Relaxed structures: ScZrBi

One point defect at a time was put into ScZrBi: Sc vacancy; Bi vacancy; Bi interstitial. The perfect cell has 30 atoms. Its lattice was held, and the atoms relaxed.

ScZrBi (I4/mmm), relaxed in r2SCAN+SOC (our DFT code):
{"group": "I4/mmm", "cell": {"a": 4.23, "c": 16.203}, "sites": [["Bi", "4e", 0, 0, 0.3568], ["Sc", "4e", 0, 0, 0.1714], ["Zr", "4c", 0, 0.5, 0]]}

ScZrBi (I4/mmm), relaxed in LDA (CP2K):
{"group": "I4/mmm", "cell": {"a": 4.123, "c": 15.956}, "sites": [["Bi", "4e", 0, 0, 0.3563], ["Sc", "4e", 0, 0, 0.1729], ["Zr", "4c", 0, 0.5, 0]]}

A neutral Sc vacancy in ScZrBi (I4/mmm), 30-atom cell, relaxed in r2SCAN (our DFT code):
{"group": "I4", "cell": {"a": 9.475, "c": 16.203}, "sites": [["Bi", "2a", 0, 0, 0.5563], ["Bi", "2a", 0, 0, 0.8452], ["Bi", "8c", 0.0995, 0.7062, 0.0561], ["Bi", "8c", 0.1003, 0.7003, 0.3436], ["Sc", "2a", 0, 0, 0.3694], ["Sc", "8c", 0.0974, 0.6979, 0.531], ["Sc", "8c", 0.0992, 0.6996, 0.8708], ["Zr", "4b", 0, 0.5, 0.1992], ["Zr", "8c", 0.0989, 0.202, 0.1995], ["Zr", "8c", 0.1039, 0.1991, 0.6997]]}

A neutral Sc vacancy in ScZrBi (I4/mmm), 30-atom cell, relaxed in PBEsol (our DFT code):
{"group": "I4", "cell": {"a": 9.339, "c": 16.062}, "sites": [["Bi", "2a", 0, 0, 0.5569], ["Bi", "2a", 0, 0, 0.8461], ["Bi", "8c", 0.0991, 0.7092, 0.056], ["Bi", "8c", 0.1006, 0.7006, 0.3432], ["Sc", "2a", 0, 0, 0.3716], ["Sc", "8c", 0.0962, 0.6977, 0.5299], ["Sc", "8c", 0.0994, 0.6985, 0.8716], ["Zr", "4b", 0, 0.5, 0.1987], ["Zr", "8c", 0.0986, 0.2014, 0.1998], ["Zr", "8c", 0.1036, 0.1993, 0.6996]]}

A neutral Sc vacancy in ScZrBi (I4/mmm), 30-atom cell, relaxed in r2SCAN+SOC (our DFT code):
{"group": "I4", "cell": {"a": 9.459, "c": 16.203}, "sites": [["Bi", "2a", 0, 0, 0.5562], ["Bi", "2a", 0, 0, 0.8454], ["Bi", "8c", 0.0996, 0.7061, 0.0559], ["Bi", "8c", 0.1004, 0.7004, 0.3438], ["Sc", "2a", 0, 0, 0.3695], ["Sc", "8c", 0.0974, 0.698, 0.531], ["Sc", "8c", 0.0991, 0.6995, 0.8709], ["Zr", "4b", 0, 0.5, 0.1992], ["Zr", "8c", 0.0988, 0.202, 0.1994], ["Zr", "8c", 0.1044, 0.199, 0.6998]]}

A neutral Sc vacancy in ScZrBi (I4/mmm), 30-atom cell, relaxed in LDA (CP2K):
{"group": "I4", "cell": {"a": 9.22, "c": 15.956}, "sites": [["Bi", "2a", 0, 0, 0.156], ["Bi", "2a", 0, 0, 0.4465], ["Bi", "8c", 0.0992, 0.708, 0.6554], ["Bi", "8c", 0.1005, 0.7005, 0.9441], ["Sc", "2a", 0, 0, 0.9724], ["Sc", "8c", 0.0969, 0.6979, 0.1291], ["Sc", "8c", 0.0993, 0.6986, 0.4724], ["Zr", "4b", 0, 0.5, 0.2987], ["Zr", "8c", 0.0989, 0.2011, 0.7995], ["Zr", "8c", 0.1035, 0.1991, 0.2996]]}

A neutral Bi vacancy in ScZrBi (I4/mmm), 30-atom cell, relaxed in r2SCAN (our DFT code):
{"group": "I4", "cell": {"a": 9.475, "c": 16.203}, "sites": [["Bi", "2a", 0, 0, 0.5578], ["Bi", "8c", 0.0988, 0.7002, 0.0568], ["Bi", "8c", 0.0991, 0.6986, 0.3442], ["Sc", "2a", 0, 0, 0.0221], ["Sc", "2a", 0, 0, 0.3702], ["Sc", "8c", 0.1002, 0.705, 0.8691], ["Sc", "8c", 0.1013, 0.7002, 0.5297], ["Zr", "4b", 0, 0.5, 0.2004], ["Zr", "8c", 0.0966, 0.2003, 0.7017], ["Zr", "8c", 0.1036, 0.1991, 0.2001]]}

A neutral Bi vacancy in ScZrBi (I4/mmm), 30-atom cell, relaxed in PBEsol (our DFT code):
{"group": "I4", "cell": {"a": 9.339, "c": 16.062}, "sites": [["Bi", "2a", 0, 0, 0.5583], ["Bi", "8c", 0.0974, 0.6979, 0.344], ["Bi", "8c", 0.0985, 0.7002, 0.0571], ["Sc", "2a", 0, 0, 0.0203], ["Sc", "2a", 0, 0, 0.3714], ["Sc", "8c", 0.0998, 0.7086, 0.8698], ["Sc", "8c", 0.101, 0.7006, 0.5289], ["Zr", "4b", 0, 0.5, 0.2002], ["Zr", "8c", 0.0958, 0.2002, 0.7018], ["Zr", "8c", 0.1041, 0.1991, 0.2002]]}

A neutral Bi vacancy in ScZrBi (I4/mmm), 30-atom cell, relaxed in r2SCAN+SOC (our DFT code):
{"group": "I4", "cell": {"a": 9.459, "c": 16.203}, "sites": [["Bi", "2a", 0, 0, 0.5576], ["Bi", "8c", 0.0987, 0.6985, 0.3443], ["Bi", "8c", 0.0987, 0.7001, 0.0567], ["Sc", "2a", 0, 0, 0.0214], ["Sc", "2a", 0, 0, 0.3704], ["Sc", "8c", 0.1001, 0.7057, 0.8693], ["Sc", "8c", 0.1015, 0.7003, 0.5296], ["Zr", "4b", 0, 0.5, 0.2004], ["Zr", "8c", 0.0965, 0.2002, 0.7018], ["Zr", "8c", 0.104, 0.1989, 0.2001]]}

A neutral Bi vacancy in ScZrBi (I4/mmm), 30-atom cell, relaxed in LDA (CP2K):
{"group": "I4", "cell": {"a": 9.22, "c": 15.956}, "sites": [["Bi", "2a", 0, 0, 0.1577], ["Bi", "8c", 0.0984, 0.6982, 0.9449], ["Bi", "8c", 0.0986, 0.7005, 0.656], ["Sc", "2a", 0, 0, 0.6186], ["Sc", "2a", 0, 0, 0.9723], ["Sc", "8c", 0.0999, 0.7068, 0.4703], ["Sc", "8c", 0.1008, 0.7005, 0.1283], ["Zr", "4b", 0, 0.5, 0.3002], ["Zr", "8c", 0.096, 0.2001, 0.3023], ["Zr", "8c", 0.1037, 0.1992, 0.8001]]}

A neutral Bi interstitial in ScZrBi (I4/mmm), 30-atom cell, relaxed in r2SCAN (our DFT code):
{"group": "I4/m", "cell": {"a": 9.475, "c": 16.203}, "sites": [["Bi", "2a", 0, 0, 0], ["Bi", "4e", 0, 0, 0.3524], ["Bi", "16i", 0.0982, 0.6907, 0.1425], ["Sc", "4e", 0, 0, 0.174], ["Sc", "16i", 0.1079, 0.7051, 0.3244], ["Zr", "4c", 0, 0.5, 0], ["Zr", "8h", 0.0556, 0.2037, 0.5], ["Zr", "8h", 0.1491, 0.2479, 0]]}

A neutral Bi interstitial in ScZrBi (I4/mmm), 30-atom cell, relaxed in PBEsol (our DFT code):
{"group": "I4/m", "cell": {"a": 9.339, "c": 16.062}, "sites": [["Bi", "2a", 0, 0, 0], ["Bi", "4e", 0, 0, 0.3533], ["Bi", "16i", 0.0974, 0.6912, 0.1417], ["Sc", "4e", 0, 0, 0.1749], ["Sc", "16i", 0.1078, 0.7052, 0.3234], ["Zr", "4c", 0, 0.5, 0], ["Zr", "8h", 0.0555, 0.2044, 0.5], ["Zr", "8h", 0.1491, 0.2491, 0]]}

A neutral Bi interstitial in ScZrBi (I4/mmm), 30-atom cell, relaxed in r2SCAN+SOC (our DFT code):
{"group": "I4/m", "cell": {"a": 9.459, "c": 16.203}, "sites": [["Bi", "2a", 0, 0, 0], ["Bi", "4e", 0, 0, 0.3523], ["Bi", "16i", 0.098, 0.6908, 0.1426], ["Sc", "4e", 0, 0, 0.1742], ["Sc", "16i", 0.1078, 0.7052, 0.3243], ["Zr", "4c", 0, 0.5, 0], ["Zr", "8h", 0.0549, 0.2037, 0.5], ["Zr", "8h", 0.1497, 0.248, 0]]}

A neutral Bi interstitial in ScZrBi (I4/mmm), 30-atom cell, relaxed in LDA (CP2K):
{"group": "I4/m", "cell": {"a": 9.22, "c": 15.956}, "sites": [["Bi", "2b", 0, 0, 0.5], ["Bi", "4e", 0, 0, 0.148], ["Bi", "16i", 0.0978, 0.6914, 0.3572], ["Sc", "4e", 0, 0, 0.3255], ["Sc", "16i", 0.1072, 0.7048, 0.1768], ["Zr", "4c", 0, 0.5, 0], ["Zr", "8h", 0.0562, 0.2038, 0], ["Zr", "8h", 0.1496, 0.2501, 0.5]]}
